Relaxed structures: Pca21 CoAsS(010) on P63/mmc MoSe2(0001)

3 cells of CoAsS(010) on 10 of MoSe2(0001), with [100] along [1-100]; the film is strained by +3.4% and −0.4% in the plane and −0.4% along its normal. The learned potential PET-MAD placed the film on the substrate, for up to three pairs of terminations. DFT then relaxed up to 6 Å on each side of the interface, with the rest of the substrate held and the rest of the film rigid, and the same atoms of each slab alone.

The interface (48 As, 48 Co, 40 Mo, 48 S and 80 Se atoms), relaxed in r2SCAN+rVV10:
264
Lattice="0 5.733 0 -16.5498 0 0 0 0 60.48" pbc="T T F"
Se -14.89 0.955 6.98
Se -11.58 0.955 6.98
Se -8.27 0.955 6.98
Se -4.96 0.955 6.98
Se -1.65 0.955 6.98
Se -16.545 3.822 6.98
Se -13.235 3.822 6.98
Se -9.925 3.822 6.98
Se -6.615 3.822 6.98
Se -3.305 3.822 6.98
Mo -16.547 1.91 8.635
Mo -13.237 1.91 8.635
Mo -9.927 1.91 8.635
Mo -6.617 1.91 8.635
Mo -3.307 1.91 8.635
Mo -14.892 4.777 8.635
Mo -11.582 4.777 8.635
Mo -8.272 4.777 8.635
Mo -4.962 4.777 8.635
Mo -1.652 4.777 8.635
Se -14.892 0.954 10.283
Se -11.582 0.954 10.283
Se -8.273 0.954 10.283
Se -4.963 0.954 10.283
Se -1.653 0.954 10.283
Se -16.547 3.821 10.283
Se -13.237 3.821 10.283
Se -9.928 3.821 10.283
Se -6.617 3.821 10.283
Se -3.308 3.821 10.283
Se -13.24 1.911 13.568
Se -9.93 1.911 13.568
Se -6.62 1.911 13.568
Se -3.31 1.911 13.568
Se 0 1.911 13.568
Se -14.895 4.777 13.568
Se -11.585 4.777 13.568
Se -8.275 4.777 13.568
Se -4.965 4.777 13.568
Se -1.655 4.777 13.568
Mo -14.895 0.956 15.228
Mo -11.585 0.956 15.228
Mo -8.275 0.956 15.228
Mo -4.965 0.956 15.228
Mo -1.655 0.956 15.228
Mo -13.24 3.822 15.228
Mo -9.93 3.822 15.228
Mo -6.62 3.822 15.228
Mo -3.31 3.822 15.228
Mo 0 3.822 15.228
Se -13.24 1.911 16.887
Se -9.93 1.911 16.887
Se -6.62 1.911 16.887
Se -3.31 1.911 16.887
Se 0 1.911 16.887
Se -14.895 4.777 16.887
Se -11.585 4.777 16.887
Se -8.275 4.777 16.887
Se -4.965 4.777 16.887
Se -1.655 4.777 16.887
Se -14.895 0.956 20.131
Se -11.585 0.956 20.131
Se -8.275 0.956 20.131
Se -4.965 0.956 20.131
Se -1.655 0.956 20.131
Se -13.24 3.822 20.131
Se -9.93 3.822 20.131
Se -6.62 3.822 20.131
Se -3.31 3.822 20.131
Se 0 3.822 20.131
Mo -13.24 1.911 21.791
Mo -9.93 1.911 21.791
Mo -6.62 1.911 21.791
Mo -3.31 1.911 21.791
Mo 0 1.911 21.791
Mo -14.895 4.777 21.791
Mo -11.585 4.777 21.791
Mo -8.275 4.777 21.791
Mo -4.965 4.777 21.791
Mo -1.655 4.777 21.791
Se -14.895 0.956 23.45
Se -11.585 0.956 23.45
Se -8.275 0.956 23.45
Se -4.965 0.956 23.45
Se -1.655 0.956 23.45
Se -13.24 3.822 23.45
Se -9.93 3.822 23.45
Se -6.62 3.822 23.45
Se -3.31 3.822 23.45
Se 0 3.822 23.45
Se -13.231 1.898 26.645
Se -6.634 1.895 26.647
Se -14.905 4.753 26.649
Se -9.932 1.903 26.682
Se -3.295 1.907 26.662
Se -0.021 1.909 26.66
Se -4.96 4.749 26.651
Se -11.573 4.759 26.675
Se -8.292 4.757 26.675
Se -1.658 4.766 26.685
Mo -14.903 0.944 28.279
Mo -11.588 0.937 28.322
Mo -8.277 0.935 28.323
Mo -4.963 0.94 28.282
Mo -1.657 0.944 28.335
Mo -13.243 3.81 28.309
Mo -6.623 3.807 28.31
Mo -3.313 3.808 28.336
Mo 0 3.81 28.335
Mo -9.932 3.804 28.355
Se -13.267 1.887 29.935
Se -6.599 1.885 29.939
Se -16.531 1.889 29.976
Se -9.933 1.877 30
Se -3.334 1.882 29.976
Se -14.884 4.791 29.955
Se -11.607 4.765 29.995
Se -8.26 4.764 29.997
Se -4.982 4.787 29.955
Se -1.655 4.768 30.008
S -12.616 2.401 33.103
S -7.126 2.415 33.111
S -1.592 2.373 33.064
S -15.39 3.702 33.083
S -9.863 3.745 33.067
S -4.348 3.712 33.085
Co -14.605 1.719 33.708
Co -9.095 1.736 33.707
Co -3.572 1.717 33.699
Co -11.844 4.398 33.7
Co -6.332 4.395 33.709
Co -0.817 4.38 33.691
As -11.216 0.928 34.206
As -5.702 0.923 34.196
As -0.189 0.915 34.195
As -13.978 5.187 34.195
As -8.465 5.201 34.203
As -2.944 5.183 34.198
As -13.927 2.319 35.771
As -8.411 2.326 35.77
As -2.895 2.319 35.764
As -11.17 3.792 35.766
As -5.652 3.792 35.77
As -0.137 3.787 35.76
Co -11.82 1.581 36.439
Co -6.304 1.582 36.436
Co -0.789 1.579 36.431
Co -14.581 4.528 36.432
Co -9.063 4.533 36.435
Co -3.545 4.529 36.434
S -15.241 0.937 37.05
S -4.205 0.938 37.05
S -12.482 5.172 37.05
S -1.448 5.169 37.047
S -9.723 0.941 37.052
S -6.965 5.173 37.051
S -12.475 2.3 38.502
S -6.958 2.3 38.502
S -1.441 2.3 38.502
S -15.235 3.809 38.5
S -9.718 3.809 38.5
S -4.202 3.809 38.5
Co -14.577 1.645 39.11
Co -9.06 1.645 39.11
Co -3.544 1.645 39.11
Co -11.819 4.463 39.109
Co -6.303 4.463 39.109
Co -0.786 4.463 39.109
As -11.179 0.932 39.823
As -5.662 0.932 39.823
As -0.146 0.932 39.823
As -13.94 5.177 39.822
As -8.424 5.177 39.822
As -2.907 5.177 39.822
As -13.937 2.311 41.269
As -8.42 2.311 41.269
As -2.904 2.311 41.269
As -11.177 3.797 41.267
As -5.661 3.797 41.267
As -0.144 3.797 41.267
Co -11.818 1.6 41.981
Co -6.302 1.6 41.981
Co -0.785 1.6 41.981
Co -14.578 4.512 41.98
Co -9.061 4.512 41.98
Co -3.545 4.512 41.98
S -15.235 0.943 42.589
S -9.719 0.943 42.589
S -4.202 0.943 42.589
S -12.476 5.166 42.586
S -6.959 5.166 42.586
S -1.442 5.166 42.586
S -12.475 2.3 44.033
S -6.958 2.3 44.033
S -1.441 2.3 44.033
S -15.235 3.809 44.031
S -9.718 3.809 44.031
S -4.202 3.809 44.031
Co -14.577 1.645 44.641
Co -9.06 1.645 44.641
Co -3.544 1.645 44.641
Co -11.819 4.463 44.639
Co -6.303 4.463 44.639
Co -0.786 4.463 44.639
As -11.179 0.932 45.354
As -5.662 0.932 45.354
As -0.146 0.932 45.354
As -13.94 5.177 45.352
As -8.424 5.177 45.352
As -2.907 5.177 45.352
As -13.937 2.311 46.799
As -8.42 2.311 46.799
As -2.904 2.311 46.799
As -11.177 3.797 46.798
As -5.661 3.797 46.798
As -0.144 3.797 46.798
Co -11.818 1.6 47.512
Co -6.302 1.6 47.512
Co -0.785 1.6 47.512
Co -14.578 4.512 47.51
Co -9.061 4.512 47.51
Co -3.545 4.512 47.51
S -15.235 0.943 48.12
S -9.719 0.943 48.12
S -4.202 0.943 48.12
S -12.476 5.166 48.117
S -6.959 5.166 48.117
S -1.442 5.166 48.117
S -12.483 2.314 49.565
S -6.966 2.314 49.565
S -1.45 2.314 49.565
S -15.242 3.794 49.563
S -9.726 3.794 49.563
S -4.209 3.794 49.563
Co -14.566 1.666 50.155
Co -9.05 1.666 50.155
Co -3.533 1.666 50.155
Co -11.809 4.442 50.153
Co -6.293 4.442 50.153
Co -0.776 4.442 50.153
As -11.157 0.917 50.835
As -5.641 0.917 50.835
As -0.124 0.917 50.835
As -13.917 5.189 50.835
As -8.401 5.189 50.835
As -2.884 5.189 50.835
As -13.919 2.319 52.413
As -8.402 2.319 52.413
As -2.886 2.319 52.413
As -11.16 3.786 52.41
As -5.643 3.786 52.41
As -0.127 3.786 52.41
Co -11.786 1.506 52.908
Co -6.27 1.506 52.908
Co -0.753 1.506 52.908
Co -14.544 4.601 52.909
Co -9.027 4.601 52.909
Co -3.51 4.601 52.909
S -15.31 0.867 53.557
S -9.794 0.867 53.557
S -4.277 0.867 53.557
S -12.548 5.239 53.557
S -7.032 5.239 53.557
S -1.515 5.239 53.557

The strained slab of Pca21 CoAsS(010) alone (48 As, 48 Co and 48 S atoms), relaxed in r2SCAN+rVV10:
144
Lattice="0 5.733 0 -16.5498 0 0 0 0 33.6" pbc="T T F"
S -12.643 2.37 6.533
S -7.126 2.37 6.533
S -1.609 2.37 6.533
S -15.401 3.736 6.533
S -9.885 3.736 6.533
S -4.368 3.736 6.533
Co -14.623 1.723 7.188
Co -9.107 1.723 7.188
Co -3.59 1.723 7.188
Co -11.866 4.384 7.187
Co -6.349 4.384 7.187
Co -0.832 4.384 7.187
As -11.243 0.927 7.692
As -5.727 0.927 7.692
As -0.21 0.927 7.692
As -14.002 5.18 7.692
As -8.485 5.18 7.692
As -2.969 5.18 7.692
As -13.956 2.318 9.253
As -8.439 2.318 9.253
As -2.923 2.318 9.253
As -11.198 3.788 9.252
As -5.681 3.788 9.252
As -0.165 3.788 9.252
Co -11.851 1.581 9.924
Co -6.334 1.581 9.924
Co -0.817 1.581 9.924
Co -14.609 4.526 9.924
Co -9.093 4.526 9.924
Co -3.576 4.526 9.924
S -15.269 0.938 10.54
S -9.752 0.938 10.54
S -4.236 0.938 10.54
S -12.511 5.169 10.54
S -6.994 5.169 10.54
S -1.478 5.169 10.54
S -12.508 2.299 11.993
S -6.991 2.299 11.993
S -1.474 2.299 11.993
S -15.268 3.808 11.99
S -9.752 3.808 11.99
S -4.235 3.808 11.99
Co -14.61 1.644 12.601
Co -9.093 1.644 12.601
Co -3.577 1.644 12.601
Co -11.852 4.462 12.599
Co -6.336 4.462 12.599
Co -0.819 4.462 12.599
As -11.212 0.93 13.314
As -5.696 0.93 13.314
As -0.179 0.93 13.314
As -13.973 5.176 13.312
As -8.457 5.176 13.312
As -2.94 5.176 13.312
As -13.97 2.309 14.759
As -8.454 2.309 14.759
As -2.937 2.309 14.759
As -11.21 3.796 14.758
As -5.694 3.796 14.758
As -0.177 3.796 14.758
Co -11.851 1.599 15.471
Co -6.335 1.599 15.471
Co -0.818 1.599 15.471
Co -14.611 4.511 15.47
Co -9.095 4.511 15.47
Co -3.578 4.511 15.47
S -15.268 0.942 16.079
S -9.752 0.942 16.079
S -4.235 0.942 16.079
S -12.509 5.165 16.076
S -6.992 5.165 16.076
S -1.476 5.165 16.076
S -12.508 2.299 17.523
S -6.991 2.299 17.523
S -1.474 2.299 17.523
S -15.268 3.808 17.521
S -9.752 3.808 17.521
S -4.235 3.808 17.521
Co -14.61 1.644 18.131
Co -9.093 1.644 18.131
Co -3.577 1.644 18.131
Co -11.852 4.462 18.13
Co -6.336 4.462 18.13
Co -0.819 4.462 18.13
As -11.212 0.93 18.845
As -5.696 0.93 18.845
As -0.179 0.93 18.845
As -13.973 5.176 18.843
As -8.457 5.176 18.843
As -2.94 5.176 18.843
As -13.97 2.309 20.29
As -8.454 2.309 20.29
As -2.937 2.309 20.29
As -11.21 3.796 20.289
As -5.694 3.796 20.289
As -0.177 3.796 20.289
Co -11.851 1.599 21.002
Co -6.335 1.599 21.002
Co -0.818 1.599 21.002
Co -14.611 4.511 21.001
Co -9.095 4.511 21.001
Co -3.578 4.511 21.001
S -15.268 0.942 21.61
S -9.752 0.942 21.61
S -4.235 0.942 21.61
S -12.509 5.165 21.607
S -6.992 5.165 21.607
S -1.476 5.165 21.607
S -12.516 2.313 23.056
S -6.999 2.313 23.056
S -1.483 2.313 23.056
S -15.276 3.793 23.053
S -9.759 3.793 23.053
S -4.242 3.793 23.053
Co -14.599 1.665 23.645
Co -9.083 1.665 23.645
Co -3.566 1.665 23.645
Co -11.842 4.441 23.643
Co -6.326 4.441 23.643
Co -0.809 4.441 23.643
As -11.19 0.916 24.326
As -5.674 0.916 24.326
As -0.157 0.916 24.326
As -13.95 5.188 24.326
As -8.434 5.188 24.326
As -2.917 5.188 24.326
As -13.952 2.318 25.903
As -8.435 2.318 25.903
As -2.919 2.318 25.903
As -11.193 3.784 25.901
As -5.676 3.784 25.901
As -0.16 3.784 25.901
Co -11.819 1.505 26.399
Co -6.303 1.505 26.399
Co -0.786 1.505 26.399
Co -14.577 4.599 26.399
Co -9.06 4.599 26.399
Co -3.544 4.599 26.399
S -15.344 0.866 27.047
S -9.827 0.866 27.047
S -4.31 0.866 27.047
S -12.582 5.238 27.047
S -7.065 5.238 27.047
S -1.548 5.238 27.047
